Relaxed surfaces of MnCr2O6 (P42/mnm)

Miller indices refer to the conventional cell with roughly a = 4.4 Å, c = 8.7 Å. A slab's termination, or an adsorbate's site, needn't be the most stable one. Unless it was free, the lattice is the bulk crystal's, which may come from another functional.

A (101) slab (12 Cr, 6 Mn and 36 O atoms, net moment 42 μB), relaxed in RPBE:
54
Lattice="4.4881 0 0 0 9.8639 0 0 0 25.1686" pbc="T T F"
O 1.892 0.664 6.03
O 0.352 5.596 6.03
O 3.423 3.573 7.158
O 3.309 8.505 7.158
Cr 4.379 4.928 7.389
Cr 2.353 9.86 7.389
O 3.198 1.178 8.372
O 1.28 4.55 8.392
O 3.534 6.11 8.372
O 0.964 9.482 8.392
Mn 2.278 2.859 8.599
Mn 4.454 7.791 8.599
O 0.878 2.236 9.717
O 1.366 7.168 9.717
Cr 0.048 0.541 9.975
O 3.221 3.895 9.995
Cr 2.196 5.473 9.975
O 3.511 8.827 9.995
Cr 4.481 3.179 11.244
O 0.93 4.875 11.169
Cr 2.251 8.111 11.244
O 1.314 9.807 11.169
O 3.551 1.504 11.274
O 3.181 6.436 11.274
O 1.347 2.53 12.478
O 0.897 7.462 12.478
Mn 2.244 0.848 12.584
Mn 0 5.78 12.584
O 3.591 4.098 12.69
O 3.141 9.03 12.69
O 0.937 0.191 13.895
Cr 2.237 3.449 13.925
O 1.307 5.123 13.895
Cr 0.007 8.381 13.925
O 3.174 1.753 14
O 3.558 6.685 14
Cr 4.44 1.154 15.194
O 0.977 2.733 15.174
Cr 2.292 6.086 15.194
O 1.267 7.665 15.174
O 3.122 4.392 15.452
O 3.611 9.324 15.452
Mn 0.034 3.768 16.569
Mn 2.21 8.7 16.569
O 1.29 0.517 16.796
O 3.524 2.078 16.777
O 0.954 5.449 16.796
O 3.208 7.01 16.777
Cr 2.135 1.7 17.78
Cr 0.109 6.632 17.78
O 1.179 3.055 18.011
O 1.065 7.987 18.011
O 2.596 1.032 19.139
O 4.136 5.964 19.139

A (101) slab with O added as an adsorbate (24 Cr, 12 Mn and 73 O atoms, net moment 82 μB), relaxed in RPBE with the first 56 atoms held:
109
Lattice="8.9761 0 0 0 9.8639 0 0 0 25.1686" pbc="T T F"
O 1.892 0.664 4.78
O 6.38 0.664 4.78
O 0.352 5.596 4.78
O 4.84 5.596 4.78
O 3.423 3.573 5.908
O 7.911 3.573 5.908
O 3.309 8.505 5.908
O 7.797 8.505 5.908
Cr 4.379 4.928 6.139
Cr 8.867 4.928 6.139
Cr 2.353 9.86 6.139
Cr 6.841 9.86 6.139
O 3.198 1.178 7.122
O 7.686 1.178 7.122
O 1.28 4.55 7.142
O 5.768 4.55 7.142
O 3.534 6.11 7.122
O 8.022 6.11 7.122
O 0.964 9.482 7.142
O 5.452 9.482 7.142
Mn 2.278 2.859 7.349
Mn 6.766 2.859 7.349
Mn 4.454 7.791 7.349
Mn 8.942 7.791 7.349
O 0.878 2.236 8.467
O 5.366 2.236 8.467
O 1.366 7.168 8.467
O 5.855 7.168 8.467
Cr 0.048 0.541 8.725
Cr 4.536 0.541 8.725
O 3.221 3.895 8.745
O 7.709 3.895 8.745
Cr 2.196 5.473 8.725
Cr 6.684 5.473 8.725
O 3.511 8.827 8.745
O 7.999 8.827 8.745
O 0.93 4.875 9.919
O 5.418 4.875 9.919
O 1.314 9.807 9.919
O 5.802 9.807 9.919
O 3.551 1.504 10.024
O 8.039 1.504 10.024
Cr 4.481 3.179 9.994
Cr 8.969 3.179 9.994
O 3.181 6.436 10.024
O 7.669 6.436 10.024
Cr 2.251 8.111 9.994
Cr 6.739 8.111 9.994
O 1.347 2.53 11.228
O 5.835 2.53 11.228
O 0.897 7.462 11.228
O 5.385 7.462 11.228
Mn 2.244 0.848 11.334
Mn 6.732 0.848 11.334
Mn 0 5.78 11.334
Mn 4.488 5.78 11.334
O 3.588 4.099 11.443
O 8.086 4.097 11.444
O 3.137 9.03 11.437
O 7.621 9.012 11.42
O 0.889 0.182 12.552
O 5.401 0.186 12.639
O 5.802 5.111 12.644
O 7.653 1.743 12.727
Cr 6.74 3.419 12.686
Cr 2.221 3.471 12.676
O 1.313 5.144 12.661
Cr 4.481 8.37 12.686
Cr 8.957 8.367 12.659
O 3.156 1.754 12.751
O 3.542 6.695 12.756
O 8.06 6.668 12.766
Cr 0.038 1.066 13.941
Cr 4.424 1.145 13.937
O 0.937 2.723 13.853
O 5.455 2.723 13.891
Cr 6.785 6.047 13.946
O 5.739 7.637 13.912
Cr 2.285 6.124 13.993
O 1.289 7.749 14
O 7.986 9.308 14.074
O 3.113 4.404 14.209
O 7.621 4.361 14.234
O 3.583 9.336 14.199
O 1.109 0.441 15.199
Mn 4.535 3.786 15.292
Mn 6.674 8.686 15.284
Mn 0.098 3.643 15.37
Mn 2.132 8.83 15.392
O 5.763 0.509 15.533
O 7.987 2.023 15.473
O 3.555 2.116 15.502
O 5.397 5.474 15.526
O 7.678 6.982 15.494
O 0.961 5.393 15.583
O 3.169 7.077 15.578
Cr 6.628 1.69 16.494
Cr 0.062 6.57 16.516
Cr 4.574 6.663 16.529
O 1.204 2.724 16.747
O 5.721 3.083 16.705
O 5.577 7.984 16.749
O 0.929 7.956 16.781
O 2.734 0.007 16.949
Cr 2.579 1.719 16.912
O 7.092 1.044 17.862
O 8.545 5.9 17.864
O 4.144 5.992 17.895
O 3.328 2.235 18.201

A (101) slab with OH added as an adsorbate (24 Cr, 1 H, 12 Mn and 73 O atoms, net moment 83 μB), relaxed in RPBE with the first 56 atoms held:
110
Lattice="8.9761 0 0 0 9.8639 0 0 0 25.1686" pbc="T T F"
O 1.892 0.664 4.78
O 6.38 0.664 4.78
O 0.352 5.596 4.78
O 4.84 5.596 4.78
O 3.423 3.573 5.908
O 7.911 3.573 5.908
O 3.309 8.505 5.908
O 7.797 8.505 5.908
Cr 4.379 4.928 6.139
Cr 8.867 4.928 6.139
Cr 2.353 9.86 6.139
Cr 6.841 9.86 6.139
O 3.198 1.178 7.122
O 7.686 1.178 7.122
O 1.28 4.55 7.142
O 5.768 4.55 7.142
O 3.534 6.11 7.122
O 8.022 6.11 7.122
O 0.964 9.482 7.142
O 5.452 9.482 7.142
Mn 2.278 2.859 7.349
Mn 6.766 2.859 7.349
Mn 4.454 7.791 7.349
Mn 8.942 7.791 7.349
O 0.878 2.236 8.467
O 5.366 2.236 8.467
O 1.366 7.168 8.467
O 5.855 7.168 8.467
Cr 0.048 0.541 8.725
Cr 4.536 0.541 8.725
O 3.221 3.895 8.745
O 7.709 3.895 8.745
Cr 2.196 5.473 8.725
Cr 6.684 5.473 8.725
O 3.511 8.827 8.745
O 7.999 8.827 8.745
O 0.93 4.875 9.919
O 5.418 4.875 9.919
O 1.314 9.807 9.919
O 5.802 9.807 9.919
O 3.551 1.504 10.024
O 8.039 1.504 10.024
Cr 4.481 3.179 9.994
Cr 8.969 3.179 9.994
O 3.181 6.436 10.024
O 7.669 6.436 10.024
Cr 2.251 8.111 9.994
Cr 6.739 8.111 9.994
O 1.347 2.53 11.228
O 5.835 2.53 11.228
O 0.897 7.462 11.228
O 5.385 7.462 11.228
Mn 2.244 0.848 11.334
Mn 6.732 0.848 11.334
Mn 0 5.78 11.334
Mn 4.488 5.78 11.334
O 3.587 4.102 11.442
O 8.079 4.096 11.434
O 3.14 9.029 11.444
O 7.631 9.035 11.433
O 0.93 0.197 12.649
O 5.425 0.199 12.631
O 1.288 5.123 12.643
O 5.795 5.12 12.625
Cr 2.22 3.445 12.678
Cr 6.731 3.445 12.665
O 8.037 6.696 12.726
Cr 0.003 8.39 12.677
Cr 4.506 8.384 12.687
O 3.174 1.754 12.751
O 7.661 1.751 12.755
O 3.568 6.68 12.763
Cr 4.449 1.151 13.927
O 0.959 2.732 13.919
O 5.468 2.725 13.914
Cr 2.26 6.091 13.949
Cr 6.789 6.085 13.919
O 1.265 7.69 13.929
Cr 8.926 1.151 13.967
O 5.81 7.735 13.98
O 3.082 4.383 14.209
O 7.614 4.392 14.175
O 3.627 9.335 14.191
O 8.075 9.311 14.175
Mn 0.046 3.845 15.323
Mn 4.503 3.754 15.281
Mn 2.267 8.692 15.323
O 7.677 6.913 15.416
O 3.247 6.989 15.438
Mn 6.794 8.595 15.428
O 1.311 0.509 15.528
O 3.532 2.059 15.509
O 5.44 5.416 15.489
O 5.852 0.465 15.615
O 8.022 2.113 15.563
O 0.887 5.55 15.583
Cr 2.129 1.711 16.507
Cr 6.629 1.726 16.547
Cr 4.566 6.55 16.493
Cr 0.09 6.833 16.6
O 1.209 3.093 16.732
O 5.645 3.067 16.704
O 1.366 7.926 16.814
O 5.508 7.894 16.793
O 7.973 8.796 16.917
O 4.063 5.821 17.807
H 7.475 8.815 17.756
O 2.587 1.061 17.875
O 8.64 6.129 17.945
O 7.038 1.257 18.004

A (101) slab (24 Cr, 12 Mn and 72 O atoms, net moment 84 μB), relaxed in RPBE with the first 56 atoms held:
108
Lattice="8.9761 0 0 0 9.8639 0 0 0 25.1686" pbc="T T F"
O 1.892 0.664 4.78
O 6.38 0.664 4.78
O 0.352 5.596 4.78
O 4.84 5.596 4.78
O 3.423 3.573 5.908
O 7.911 3.573 5.908
O 3.309 8.505 5.908
O 7.797 8.505 5.908
Cr 4.379 4.928 6.139
Cr 8.867 4.928 6.139
Cr 2.353 9.86 6.139
Cr 6.841 9.86 6.139
O 3.198 1.178 7.122
O 7.686 1.178 7.122
O 1.28 4.55 7.142
O 5.768 4.55 7.142
O 3.534 6.11 7.122
O 8.022 6.11 7.122
O 0.964 9.482 7.142
O 5.452 9.482 7.142
Mn 2.278 2.859 7.349
Mn 6.766 2.859 7.349
Mn 4.454 7.791 7.349
Mn 8.942 7.791 7.349
O 0.878 2.236 8.467
O 5.366 2.236 8.467
O 1.366 7.168 8.467
O 5.855 7.168 8.467
Cr 0.048 0.541 8.725
Cr 4.536 0.541 8.725
O 3.221 3.895 8.745
O 7.709 3.895 8.745
Cr 2.196 5.473 8.725
Cr 6.684 5.473 8.725
O 3.511 8.827 8.745
O 7.999 8.827 8.745
O 0.93 4.875 9.919
O 5.418 4.875 9.919
O 1.314 9.807 9.919
O 5.802 9.807 9.919
O 3.551 1.504 10.024
O 8.039 1.504 10.024
Cr 4.481 3.179 9.994
Cr 8.969 3.179 9.994
O 3.181 6.436 10.024
O 7.669 6.436 10.024
Cr 2.251 8.111 9.994
Cr 6.739 8.111 9.994
O 1.347 2.53 11.228
O 5.835 2.53 11.228
O 0.897 7.462 11.228
O 5.385 7.462 11.228
Mn 2.244 0.848 11.334
Mn 6.732 0.848 11.334
Mn 0 5.78 11.334
Mn 4.488 5.78 11.334
O 3.592 4.099 11.44
O 8.08 4.099 11.44
O 3.14 9.031 11.44
O 7.628 9.031 11.44
O 0.937 0.191 12.644
O 5.425 0.191 12.644
O 1.307 5.123 12.644
O 5.795 5.123 12.644
O 3.175 1.753 12.749
O 7.663 1.753 12.749
Cr 2.237 3.448 12.675
Cr 6.725 3.449 12.675
O 3.557 6.685 12.749
O 8.045 6.685 12.749
Cr 0.007 8.381 12.675
Cr 4.495 8.381 12.675
Cr 4.442 1.153 13.943
Cr 8.93 1.154 13.943
O 0.977 2.732 13.923
O 5.465 2.733 13.923
Cr 2.29 6.085 13.943
Cr 6.778 6.086 13.943
O 1.268 7.665 13.923
O 5.755 7.665 13.923
O 3.122 4.392 14.202
O 7.61 4.392 14.202
O 3.61 9.324 14.202
O 8.098 9.324 14.202
Mn 0.034 3.767 15.321
Mn 4.523 3.768 15.319
Mn 2.209 8.699 15.321
Mn 6.698 8.7 15.32
O 1.291 0.518 15.54
O 5.779 0.518 15.539
O 3.524 2.079 15.526
O 8.012 2.078 15.527
O 0.953 5.45 15.539
O 5.441 5.45 15.54
O 3.208 7.009 15.527
O 7.695 7.01 15.525
Cr 2.136 1.697 16.528
Cr 6.623 1.696 16.527
Cr 0.108 6.628 16.526
Cr 4.597 6.628 16.528
O 1.181 3.052 16.763
O 5.667 3.051 16.762
O 1.063 7.984 16.761
O 5.553 7.983 16.763
O 2.596 1.021 17.883
O 7.081 1.019 17.883
O 4.138 5.951 17.884
O 8.625 5.95 17.881
